Relaxed structures: amorphous SiO2/HfO2 with an oxide layer of 50% Li and 50% Tc

Each slab has the added oxide between SiO2 below and HfO2 above. Learned potentials melted, quenched and relaxed it. DFT then relaxed only its middle, for up to 12 steps.

A slab (Hf24Li4O112Si24Tc4), relaxed in r2SCAN:
168
Lattice="10.5 0 0 0 10.5 0 0 0 30" pbc="T T F"
O 1.002 2.716 5.322
O 2.278 7.878 5.344
O 2.104 0.169 5.385
O 9.487 4.816 5.439
O 1.642 5.239 5.451
O 3.65 2.209 5.587
O 10.461 9.365 5.646
Si 2.14 1.703 5.937
Si 0.465 4.179 5.864
Si 1.547 9.244 5.926
O 4.192 6.049 6.029
Si 2.596 6.413 6.049
O 9.032 7.354 6.03
O 7.857 9.764 5.993
O 6.905 5.936 6.087
O 5.622 3.816 6.186
Si 8.516 5.862 6.3
O 6.033 1.217 6.359
Si 4.952 2.414 6.535
Si 9.152 8.893 6.458
Si 5.515 5.344 6.702
Si 6.982 0.121 7.061
O 0.287 3.91 7.454
O 1.738 9.137 7.529
O 2.01 1.713 7.573
O 2.138 6.531 7.604
O 8.753 5.523 7.864
O 6.092 9.52 7.891
O 8.085 0.843 8.044
O 4.447 2.524 8.085
O 9.304 9.105 8.093
O 5.449 5.414 8.338
Si 2.284 7.912 8.426
O 3.814 0.083 8.453
Si 3.244 1.565 8.615
Si 9.769 4.477 8.554
O 3.886 8.082 8.675
Si 4.805 9.402 8.862
Si 8.928 10.356 9.062
O 8.841 3.366 9.292
O 1.232 7.911 9.634
O 0.224 5.086 9.695
O 10.264 0.327 9.899
Si 5.397 5.29 9.956
O 2.999 1.855 10.195
O 7.874 10.095 10.272
O 6.605 4.27 10.431
O 3.838 4.9 10.384
O 5.26 9.544 10.367
Si 8.028 3.546 10.685
O 5.68 6.633 10.805
Si 1.079 7.728 11.223
O 7.67 2.112 11.309
Si 0.104 5.116 11.298
Si 0.092 0.111 11.511
Si 7.77 0.521 11.614
O 2.502 7.079 11.604
Si 2.83 1.368 11.73
O 9.161 4.357 11.672
Si 3.033 5.531 11.684
O 10.407 6.684 11.693
O 0.709 9.154 11.842
O 1.593 4.685 11.885
O 1.25 1.151 11.954
Si 5.126 9.716 11.951
O 3.758 0.111 12.158
O 9.214 0.323 12.34
O 6.45 0.063 12.423
Si 5.513 6.719 12.472
O 5.063 8.3 12.672
O 3.269 2.538 12.843
O 4.199 5.7 12.801
Li 8.355 5.573 13.306
O 6.778 6.288 13.261
O 0.203 0.054 14.644
Tc 3.673 2.419 14.642
O 9.552 4.783 14.704
O 4.954 1.367 14.836
O 0.427 7.846 15.136
O 4.107 8.049 15.052
O 4.103 3.916 15.303
O 2.367 1.837 15.549
Tc 0.378 9.385 15.843
O 1.381 4.806 16.127
O 6.596 7.925 16.116
Tc 10.187 4.735 16.279
Tc 4.939 8.027 16.495
O 1.811 9.73 16.707
Li 3.14 4.972 16.904
O 9.708 3.228 16.969
Li 8.277 7.944 17.022
O 9.52 9.512 16.979
O 9.531 6.141 17.086
O 4.586 9.604 17.15
O 4.355 6.473 17.163
Li 1.85 1.015 17.505
O 3.145 4.506 18.812
O 0.455 1.062 18.868
O 3.139 1.127 18.858
O 8.451 1.067 18.946
O 0.399 4.597 18.944
O 5.658 8.015 18.922
O 8.384 8.018 18.892
O 5.613 1.117 19.049
O 8.416 4.559 19.017
O 0.373 8.04 19.045
O 3.19 8.075 19.047
O 5.609 4.517 19.051
Hf 9.545 2.814 19.276
Hf 4.342 6.294 19.334
Hf 4.332 9.844 19.305
Hf 9.585 9.802 19.251
Hf 4.372 2.816 19.407
Hf 9.586 6.305 19.361
Hf 7.032 1.047 20.476
Hf 1.725 1.078 20.477
Hf 1.736 4.553 20.451
Hf 7.013 4.561 20.503
Hf 6.99 8.048 20.463
Hf 1.759 8.07 20.489
O 8.123 2.794 20.747
O 2.86 6.252 20.718
O 8.133 9.778 20.686
O 2.861 9.879 20.724
O 2.886 2.824 20.766
O 8.128 6.333 20.777
O 0.335 2.801 20.893
O 5.604 6.332 20.943
O 5.602 9.773 20.915
O 0.336 9.867 20.906
O 5.61 2.814 20.989
O 0.36 6.275 20.96
O 1.499 1.065 22.623
O 6.746 1.061 22.611
O 1.503 4.562 22.63
O 6.75 4.567 22.613
O 1.5 8.057 22.623
O 6.748 8.059 22.617
O 4.22 1.053 22.811
O 9.475 1.063 22.812
O 4.225 4.556 22.82
O 9.476 4.56 22.817
O 4.223 8.054 22.817
O 9.474 8.061 22.811
Hf 0.093 2.811 23.111
Hf 5.336 2.805 23.095
Hf 0.094 6.311 23.108
Hf 5.342 6.306 23.105
Hf 0.091 9.81 23.102
Hf 5.337 9.806 23.1
Hf 2.755 1.052 24.208
Hf 8.003 1.06 24.197
Hf 2.759 4.553 24.213
Hf 8.003 4.56 24.2
Hf 2.755 8.052 24.208
Hf 8.006 8.06 24.2
O 1.464 2.805 24.586
O 3.907 2.8 24.63
O 6.711 2.812 24.562
O 9.151 2.809 24.632
O 1.463 6.312 24.585
O 3.907 6.302 24.635
O 6.713 6.311 24.579
O 9.153 6.312 24.626
O 1.464 9.809 24.574
O 3.906 9.802 24.633
O 6.712 9.816 24.569
O 9.153 9.81 24.625

A slab (Hf24Li4O112Si24Tc4), relaxed in r2SCAN:
168
Lattice="10.5 0 0 0 10.5 0 0 0 30" pbc="T T F"
O 3.56 4.599 5.22
O 1.228 3.155 5.422
O 5.62 2.829 5.546
O 6.222 5.467 5.474
O 1.014 5.761 5.572
O 0.452 0.403 5.817
O 6.392 0.08 5.931
Si 5.069 4.354 5.866
Si 2.032 4.522 5.871
O 8.871 6.285 5.887
O 6.923 8.059 5.995
O 0.21 8.219 6.077
Si 7.275 6.494 6.229
Si 0.953 1.858 6.383
Si 10.4 6.647 6.374
Si 6.131 1.59 6.498
Si 10.399 9.663 6.75
Si 7.186 9.444 6.809
O 8.786 9.761 6.92
O 2.431 1.623 6.993
O 7.603 1.926 7.057
O 10.278 2.245 7.438
O 4.848 4.446 7.473
O 2.263 4.556 7.483
O 5.017 1.381 7.651
O 8.531 4.134 7.813
O 7.056 6.276 7.82
Si 8.781 2.547 7.945
O 0.083 6.417 7.984
Si 3.51 1.493 8.185
O 0.661 9.747 8.195
O 6.623 9.384 8.345
Si 3.548 4.322 8.442
Si 7.683 5.137 8.751
O 3.064 0.186 8.994
O 3.448 2.837 9.089
O 8.539 2.049 9.445
Si 10.461 6.179 9.521
Si 1.718 9.87 9.452
O 3.653 5.36 9.646
O 6.679 4.504 9.806
O 8.786 5.886 9.821
Si 6.531 9.229 9.941
O 0.806 4.931 9.953
O 2.415 8.485 9.966
O 5.093 8.652 10.321
O 10.336 7.507 10.454
O 7.661 8.177 10.481
O 0.874 0.061 10.62
O 6.939 0.144 10.553
Si 7.88 1.425 10.806
Si 8.816 7.264 11.024
Si 3.657 8.383 11.047
O 0.754 2.582 11.056
Si 3.682 5.319 11.286
O 6.834 2.484 11.431
Si 0.923 4.13 11.396
Si 6.511 4.061 11.394
O 9.155 1.047 11.702
Si 0.298 1.148 11.691
O 3.652 6.886 11.662
O 5.003 4.5 11.758
O 2.402 4.537 11.886
O 3.459 9.539 12.142
O 10.179 4.648 12.243
O 7.539 4.756 12.389
O 8.839 6.849 12.541
O 3.681 1.671 12.755
Si 8.929 5.257 13.117
O 0.833 0.951 13.153
Tc 3.59 0.209 13.627
O 5.207 7.666 13.769
O 5.096 10.438 14.233
O 3.967 5.27 14.421
O 1.342 5.015 14.537
Li 4.104 3.274 14.633
O 9.09 5 14.632
O 2.382 9.754 14.562
Tc 4.857 6.62 15.042
O 2.943 1.563 15.106
Hf 0.979 0.683 15.215
O 9.93 9.803 15.201
O 0.066 2.62 15.461
O 6.329 6.011 15.634
O 7.159 9.714 15.695
Tc 0.859 4.143 15.89
O 5.245 2.824 16.131
Li 8.085 5.394 16.081
O 8.612 7.406 16.141
Tc 8.629 9.103 16.216
O 3.974 7.511 16.27
O 2.316 3.576 16.602
O 1.268 0.508 17.121
Hf 3.734 1.708 17.116
O 0.166 5.17 17.118
O 4.138 10.378 17.091
Si 5.846 3.6 17.454
O 7.32 4.309 17.583
O 4.652 4.65 17.785
O 8.87 9.595 17.82
Hf 3.571 8.744 18.083
O 5.639 2.337 18.542
O 2.633 6.819 18.653
O 2.685 1.867 18.88
O 9.687 1.573 18.986
O 9.479 6.864 18.968
Hf 0.968 0.53 19.149
O 5.053 8.701 19.232
Hf 8.005 5.371 19.297
Hf 0.835 5.876 19.267
O 6.165 6.238 19.258
O 2.304 9.5 19.324
Hf 4.112 5.554 19.481
Li 8.479 0.071 19.646
O 9.942 4.422 19.725
O 2.242 4.548 19.876
O 10.335 9.709 20.15
O 7.577 3.784 20.396
O 7.683 9.04 20.411
Hf 6.044 2.421 20.582
Hf 9.416 2.662 20.557
O 4.598 3.916 20.595
Hf 6.154 7.782 20.597
Hf 9.43 8.086 20.644
Hf 2.841 2.771 20.662
Li 2.455 8.14 20.867
O 0.928 1.786 20.958
O 0.747 6.847 20.985
O 4.347 1.407 21.113
O 7.798 1.377 21.056
O 7.897 6.541 21.099
O 4.34 6.776 21.106
O 2.579 2.647 22.741
O 6.082 2.651 22.738
O 9.573 2.653 22.742
O 2.595 7.896 22.734
O 6.089 7.9 22.734
O 9.581 7.901 22.74
O 2.584 0.121 22.93
O 6.088 0.124 22.928
O 9.586 0.123 22.932
O 2.588 5.369 22.933
O 6.088 5.371 22.936
O 9.587 5.375 22.943
Hf 0.835 1.237 23.223
Hf 4.336 1.238 23.218
Hf 7.836 1.242 23.221
Hf 0.84 6.484 23.223
Hf 4.339 6.487 23.22
Hf 7.836 6.49 23.226
Hf 2.585 3.901 24.326
Hf 6.084 3.901 24.326
Hf 9.583 3.902 24.33
Hf 2.59 9.149 24.318
Hf 6.089 9.152 24.318
Hf 9.587 9.154 24.323
O 0.829 2.605 24.696
O 4.335 2.607 24.693
O 7.829 2.609 24.698
O 0.845 7.855 24.69
O 4.343 7.858 24.691
O 7.833 7.86 24.698
O 0.837 10.296 24.749
O 4.337 10.3 24.743
O 7.839 10.303 24.746
O 0.839 5.047 24.756
O 4.333 5.05 24.751
O 7.834 5.052 24.755

A slab (Hf24Li4O112Si24Tc4), relaxed in r2SCAN:
168
Lattice="10.5 0 0 0 10.5 0 0 0 30" pbc="T T F"
O 8.038 7.598 5.318
O 9.515 9.741 5.341
O 1.297 8.131 5.404
O 1.614 5.299 5.521
O 1.598 0.231 5.568
O 8.597 4.931 5.704
O 2.584 2.646 5.817
O 6.602 9.758 5.797
Si 8.099 9.102 5.948
Si 0.568 9.525 5.901
Si 1.216 6.733 6.244
O 4.185 0.449 6.279
O 0.085 3.268 6.316
Si 1.607 3.85 6.325
Si 8.619 6.443 6.282
Si 2.69 1.112 6.401
O 10.165 6.702 6.684
Si 9.147 3.828 6.779
O 7.977 2.748 6.945
Si 5.559 10.349 6.937
O 0.426 9.484 7.527
O 2.138 6.81 7.579
O 8.351 9.051 7.56
O 6.371 1.012 7.684
O 7.773 6.522 7.655
O 2.039 4.202 7.844
O 2.243 1.185 7.97
O 9.152 0.88 8.145
Si 7.746 1.691 8.141
O 5.19 9.317 8.169
O 9.245 4.48 8.287
Si 9.56 9.828 8.315
Si 2.451 5.575 8.592
Si 8.066 5.465 8.835
O 4.051 5.562 8.837
O 6.657 4.666 8.914
O 4.107 2.903 9.059
Si 3.116 1.571 9.316
Si 5.042 4.323 9.37
O 7.459 2.29 9.596
Si 5.227 9.757 9.728
O 4.123 0.42 9.83
O 9.58 9.367 9.853
O 1.833 6.128 10.001
O 8.582 6.148 10.198
O 6.549 10.47 10.417
O 1.937 1.291 10.459
O 4.841 8.401 10.484
O 1.89 8.921 10.589
Si 7.346 1.318 10.873
O 5.113 4.117 10.989
Si 1.71 7.342 11.112
O 8.829 0.926 11.325
Si 9.415 9.896 11.38
Si 1.811 10.391 11.367
Si 9.435 5.87 11.588
O 0.194 7.014 11.729
O 9.874 4.396 11.792
Li 10.274 2.692 12.04
Si 4.536 8.02 12.032
O 0.344 10.261 12.004
O 6.876 2.283 12.075
O 3.031 7.332 12.127
Si 5.523 3.189 12.247
O 8.505 9.013 12.337
O 5.589 6.844 12.415
O 4.506 1.974 12.605
O 2.718 0.123 12.671
O 8.204 6.277 12.759
O 4.868 9.426 12.826
Si 4.191 0.424 13.297
O 6.141 4.355 13.277
Si 6.615 5.938 13.278
O 0.212 1.696 13.855
Hf 8.366 8.109 14.145
Li 7.39 2.84 14.262
O 9.954 9.553 14.587
O 6.751 6.625 14.712
O 4.536 0.553 14.818
O 8.239 1.165 14.931
O 9.042 3.767 14.931
Tc 9.883 0.744 14.983
O 3.221 3.036 15.021
O 9.244 7.07 15.546
O 6.007 2.799 15.575
O 7.302 8.87 15.68
Li 5.624 10.003 15.859
O 2.816 6.514 16.032
Tc 4.409 2.88 16.194
O 1.618 8.871 16.255
O 0.047 1.016 16.552
Tc 9.087 4.204 16.581
Hf 7.7 7.208 16.77
O 0.014 4.978 16.931
O 7.632 5.119 16.95
O 4.345 4.434 17.081
Tc 2.628 7.807 17.053
O 4.156 8.761 17.079
O 4.079 1.677 17.352
O 8.969 2.787 17.569
O 1.335 7.419 18.402
O 8.876 7.377 18.373
O 6.323 6.91 18.513
O 1.087 3.016 18.57
O 3.729 6.887 18.695
O 6.138 10.247 18.722
O 9.008 10.298 18.663
Hf 10.315 1.51 18.781
O 6.122 3.445 18.832
O 1.081 10.34 18.803
Hf 5.084 5.145 18.901
Hf 5.1 8.598 19.05
Hf 10.178 8.737 19.141
Li 5.152 1.673 19.18
O 3.475 4.825 20.011
O 3.389 1.716 20.052
O 8.736 1.841 20.051
O 8.599 5.064 20.06
O 3.514 8.963 20.147
Hf 2.102 3.337 20.194
Hf 2.246 6.753 20.221
Hf 7.736 6.825 20.236
Hf 7.545 10.477 20.173
Hf 2.361 0.077 20.322
Hf 7.481 3.405 20.276
O 8.789 8.625 20.589
O 0.851 1.598 20.73
O 1.068 5.21 20.683
O 6.137 5.306 20.697
O 0.988 8.456 20.723
O 6.246 8.523 20.699
O 6.318 1.572 20.773
O 2.132 3.377 22.361
O 7.385 3.376 22.365
O 2.135 6.876 22.358
O 7.386 6.875 22.364
O 2.135 10.377 22.359
O 7.385 10.376 22.363
O 4.855 3.374 22.555
O 10.105 3.377 22.556
O 4.859 6.875 22.555
O 10.106 6.877 22.555
O 4.857 10.377 22.556
O 10.106 10.376 22.552
Hf 0.721 1.628 22.843
Hf 5.972 1.627 22.848
Hf 0.72 5.128 22.842
Hf 5.971 5.124 22.846
Hf 0.722 8.626 22.84
Hf 5.973 8.626 22.845
Hf 3.384 3.374 23.946
Hf 8.635 3.375 23.949
Hf 3.385 6.875 23.942
Hf 8.636 6.876 23.948
Hf 3.385 10.374 23.945
Hf 8.638 10.375 23.946
O 2.09 1.628 24.317
O 7.341 1.628 24.323
O 2.088 5.131 24.316
O 7.339 5.127 24.322
O 2.09 8.629 24.315
O 7.341 8.629 24.321
O 4.532 1.625 24.372
O 9.783 1.624 24.369
O 4.53 5.124 24.368
O 9.782 5.126 24.37
O 4.532 8.624 24.368
O 9.783 8.626 24.368

A slab (Hf24Li4O112Si24Tc4), relaxed in r2SCAN:
168
Lattice="10.5 0 0 0 10.5 0 0 0 30" pbc="T T F"
O 3.55 8.438 5.245
O 6.117 7.909 5.306
O 0.806 8.001 5.439
O 8.722 7.001 5.477
O 2.307 5.9 5.686
O 5.354 0.035 5.904
O 6.654 5.325 5.947
Si 2.321 7.546 5.867
Si 4.986 8.916 5.931
Si 7.18 6.887 6.037
O 6.625 2.439 6.308
Si 10.06 7.42 6.343
Si 6.469 0.862 6.829
O 7.717 10.283 6.772
O 0.992 3.598 6.88
Si 6.401 3.985 6.889
Si 1.484 5.181 6.934
O 0.138 6.085 7.104
O 9.618 8.591 7.395
O 4.889 4.062 7.459
O 7.299 7.582 7.522
O 2.421 7.739 7.481
O 4.834 8.659 7.537
Si 8.091 9.01 7.76
O 7.447 4.266 8.089
Si 1.266 2.675 8.214
O 2.571 5.163 8.16
O 0.709 1.144 8.327
Si 3.432 8.661 8.332
O 2.777 10.134 8.324
O 2.889 2.609 8.405
O 6.251 1.048 8.453
Si 3.678 4.028 8.526
Si 1.515 0.071 9.261
O 7.727 9.51 9.254
O 0.619 3.509 9.441
Si 7.472 4.957 9.512
O 8.832 5.781 9.744
Si 6.836 0.275 9.8
O 3.736 8.097 9.774
O 0.643 9.295 9.813
O 6.179 5.85 9.959
O 4.158 4.278 10.052
O 1.989 0.765 10.633
O 7.491 3.726 10.57
O 5.55 10.4 10.679
O 7.879 1.06 10.786
Si 0.601 3.555 11.047
Si 5.017 5.292 10.98
Si 0.544 8.483 11.23
Si 9.407 5.963 11.253
O 9.767 7.516 11.343
Si 3.455 7.851 11.332
O 9.965 2.504 11.512
O 0.221 5.053 11.506
O 1.869 7.609 11.501
O 2.023 3.122 11.701
O 4.179 6.459 11.682
Si 2.387 1.557 11.987
Si 8.63 1.766 12.017
Si 7.283 4.16 12.13
O 3.936 9.092 12.224
Si 4.941 10.412 12.216
O 3.913 1.219 12.327
O 5.725 4.548 12.26
O 8.269 5.458 12.332
O 0.4 9.434 12.503
O 7.725 2.815 12.902
O 9.151 0.731 13.179
O 1.397 1.172 13.233
O 6.032 10.411 13.331
Si 0.165 0.168 13.481
Li 7.417 0.273 14.36
O 9.238 7.291 14.604
O 4.659 7.61 14.582
O 5.307 2.207 14.722
O 0.153 10.132 14.996
O 7.583 5.228 15.261
Li 0.903 8.357 15.268
O 2.416 6.521 15.755
O 3.736 4.039 15.939
Tc 8.507 6.473 15.887
Tc 3.797 7.512 15.997
O 2.677 9.028 16.037
O 2.972 1.533 16.145
Tc 4.503 2.537 16.134
O 7.997 0.273 16.287
O 0.021 1.88 16.637
O 7.461 7.521 16.824
O 9.738 5.758 16.935
Hf 9.928 10.276 16.872
O 10.369 8.342 16.979
O 4.746 6.403 17.088
O 5.075 0.88 17.303
O 5.787 3.237 17.268
O 1.471 3.979 17.308
O 4.704 8.77 17.276
Li 3.152 5.187 17.442
Hf 3.322 10.351 17.48
Hf 7.046 0.68 17.934
Tc 1.107 2.433 17.873
O 1.157 0.198 18.108
Hf 0.303 6.947 18.377
Hf 5.921 7.599 18.48
O 2.755 2.071 18.595
O 2.162 6.435 18.626
O 8.948 0.206 18.664
O 7.722 2.43 18.835
O 6.837 9.377 18.948
O 6.929 5.794 18.989
Hf 6.133 3.796 19.182
O 0.116 2.714 19.263
O 3.194 9.684 19.315
O 4.255 4.565 19.463
O 9.933 5.688 19.619
O 10.287 8.48 19.688
O 4.757 7.326 20.03
O 5.253 2.275 20.119
Hf 1.406 9.808 20.198
Hf 3.16 6.138 20.369
Hf 8.599 9.532 20.358
Hf 8.919 2.067 20.479
Hf 3.388 2.662 20.498
Hf 8.281 5.913 20.501
O 10.16 0.465 20.798
Li 4.17 9.009 20.824
O 7.59 4.054 20.901
O 7.665 7.771 20.926
O 7.553 0.727 20.966
O 2.28 0.963 21.005
O 2.273 4.31 21.003
O 2.135 7.877 20.983
O 3.493 2.522 22.607
O 8.742 2.52 22.605
O 3.494 6.011 22.605
O 8.742 6.016 22.605
O 3.496 9.512 22.601
O 8.748 9.514 22.605
O 0.963 2.515 22.796
O 6.213 2.517 22.799
O 0.964 6.014 22.796
O 6.214 6.014 22.801
O 0.968 9.515 22.803
O 6.219 9.513 22.793
Hf 2.08 0.766 23.086
Hf 7.331 0.766 23.081
Hf 2.083 4.266 23.087
Hf 7.332 4.266 23.087
Hf 2.083 7.763 23.083
Hf 7.335 7.764 23.087
Hf 4.745 2.515 24.192
Hf 9.994 2.515 24.19
Hf 4.745 6.013 24.193
Hf 9.996 6.014 24.19
Hf 4.748 9.512 24.185
Hf 9.995 9.514 24.192
O 0.639 0.766 24.615
O 3.448 0.767 24.556
O 5.89 0.762 24.606
O 8.696 0.768 24.558
O 0.643 4.262 24.613
O 3.449 4.272 24.566
O 5.893 4.261 24.617
O 8.7 4.272 24.563
O 0.645 7.762 24.613
O 3.452 7.765 24.555
O 5.895 7.766 24.613
O 8.702 7.767 24.562

A slab (Hf24Li4O112Si24Tc4), relaxed in r2SCAN:
168
Lattice="10.5 0 0 0 10.5 0 0 0 30" pbc="T T F"
O 10.174 3.996 5.298
O 0.719 6.55 5.366
O 10.313 9.225 5.459
O 7.575 3.194 5.6
O 9.475 1.37 5.69
O 2.319 4.42 5.677
O 6.128 1.006 5.776
Si 0.816 5 5.931
Si 9.132 2.937 6.007
O 4.923 3.544 5.951
Si 0.765 8.012 6.07
O 2.261 8.677 6.13
O 4.152 6.164 6.219
Si 10.264 0.127 6.343
Si 6.217 2.586 6.277
Si 3.755 4.588 6.45
O 5.412 8.695 6.353
O 3.888 0.28 6.53
O 1.303 0.606 6.559
Si 5.433 10.312 6.671
Si 2.505 10.096 6.932
Si 4.936 7.294 7.096
O 0.504 5.069 7.529
O 6.242 6.45 7.543
O 9.269 3.171 7.611
O 0.287 7.834 7.614
O 9.679 10.195 7.806
O 6.409 2.52 7.903
O 3.454 4.271 8.013
O 8.171 8.088 7.964
O 6.099 10.469 8.153
Si 9.75 4.507 8.396
O 4.032 7.667 8.4
Si 9.619 8.668 8.364
O 8.523 5.543 8.522
Si 7.463 6.754 8.536
O 2.544 9.824 8.524
Si 6.594 1.3 8.964
Si 3.236 8.641 9.44
Si 2.921 3.718 9.457
Li 6.995 9.267 9.544
O 2.945 2.158 9.565
O 7.917 0.733 9.679
O 1.189 3.643 9.699
O 10.466 4.486 9.889
O 6.825 7.265 9.919
O 9.649 8.438 9.931
O 5.594 1.661 10.175
O 2.133 7.836 10.299
Li 3.707 0.823 10.431
O 4.242 9.382 10.482
Li 1.12 1.959 10.614
O 3.796 4.549 10.596
Si 8.604 0.863 11.246
O 10.014 1.465 11.198
Si 6.743 6.993 11.546
Si 9.344 8.451 11.538
O 6.099 5.519 11.725
Si 5.828 1.675 11.81
O 8.482 9.794 11.762
Si 4.754 4.585 11.923
Si 1.809 7.822 11.918
O 8.31 7.235 11.969
O 7.402 1.599 12.097
O 5.763 8.142 12.065
O 2.284 1.492 12.195
O 0.319 8.428 12.157
O 4.962 0.38 12.258
O 5.216 3.076 12.311
Si 4.554 9.252 12.253
O 1.754 6.284 12.395
O 3.022 8.693 12.588
O 3.959 5.186 13.198
O 1.746 3.767 13.358
Si 2.357 5.281 13.518
Tc 2.164 1.982 13.842
O 5.005 9.254 14.061
O 0.971 0.903 14.438
O 3.662 1.492 14.391
O 9.53 5.825 14.706
O 0.682 8.142 14.776
O 2.036 5.84 14.992
Tc 0.239 6.51 15.579
Tc 4.487 9.23 15.743
O 2.826 8.876 15.758
O 2.183 3.013 15.853
Hf 0.707 9.658 16.251
O 4.859 0.216 16.535
Li 2.459 4.833 16.554
O 5.208 7.936 16.613
O 9.823 0.385 16.737
O 2.082 0.522 16.784
O 7.367 4.241 16.926
O 10.187 7.799 16.881
O 4.577 4.323 16.986
Si 2.129 2.064 17.126
O 0.532 5.263 17.138
Tc 5.985 4.245 17.895
O 0.883 2.481 18.172
O 3.319 2.189 18.308
O 6.062 2.386 18.348
O 6.156 6.082 18.383
O 3.368 6.357 18.426
O 0.796 9.472 18.434
O 8.873 2.52 18.596
Hf 10.038 4.253 18.578
O 6.008 9.501 18.62
Hf 9.979 0.734 18.712
O 8.982 6.027 18.705
O 3.551 9.455 18.655
O 8.768 9.487 18.743
Hf 4.841 0.671 18.831
Hf 4.826 7.742 18.862
Hf 9.959 7.86 18.895
O 6.374 4.231 19.844
O 1.039 4.389 19.873
O 1.077 7.565 20.05
Hf 2.146 9.491 20.038
O 1.048 0.809 20.148
Hf 7.489 2.46 20.091
Hf 2.234 2.55 20.068
Hf 2.429 5.947 20.085
Hf 7.499 6.008 20.109
Hf 7.347 9.502 20.145
O 6.252 0.805 20.32
O 6.275 7.673 20.326
O 3.571 0.811 20.505
O 8.782 0.77 20.532
O 3.472 4.186 20.569
O 8.794 4.229 20.55
O 3.594 7.737 20.589
O 8.767 7.743 20.6
O 2.387 2.502 22.21
O 7.638 2.504 22.214
O 2.379 5.988 22.213
O 7.629 5.988 22.215
O 2.386 9.492 22.212
O 7.638 9.492 22.213
O 4.912 2.497 22.407
O 10.162 2.494 22.404
O 4.905 5.996 22.414
O 10.155 5.99 22.409
O 4.908 9.493 22.408
O 10.162 9.488 22.401
Hf 3.797 0.746 22.696
Hf 9.048 0.741 22.695
Hf 3.791 4.244 22.7
Hf 9.038 4.24 22.7
Hf 3.791 7.743 22.7
Hf 9.043 7.739 22.697
Hf 1.129 2.493 23.792
Hf 6.38 2.496 23.797
Hf 1.124 5.988 23.796
Hf 6.375 5.993 23.8
Hf 1.128 9.489 23.792
Hf 6.378 9.493 23.794
O 2.42 0.745 24.161
O 5.231 0.744 24.222
O 7.671 0.746 24.161
O 10.481 0.739 24.22
O 2.415 4.242 24.17
O 5.224 4.244 24.229
O 7.665 4.244 24.175
O 10.474 4.24 24.226
O 2.416 7.741 24.167
O 5.227 7.748 24.23
O 7.668 7.741 24.165
O 10.477 7.742 24.225
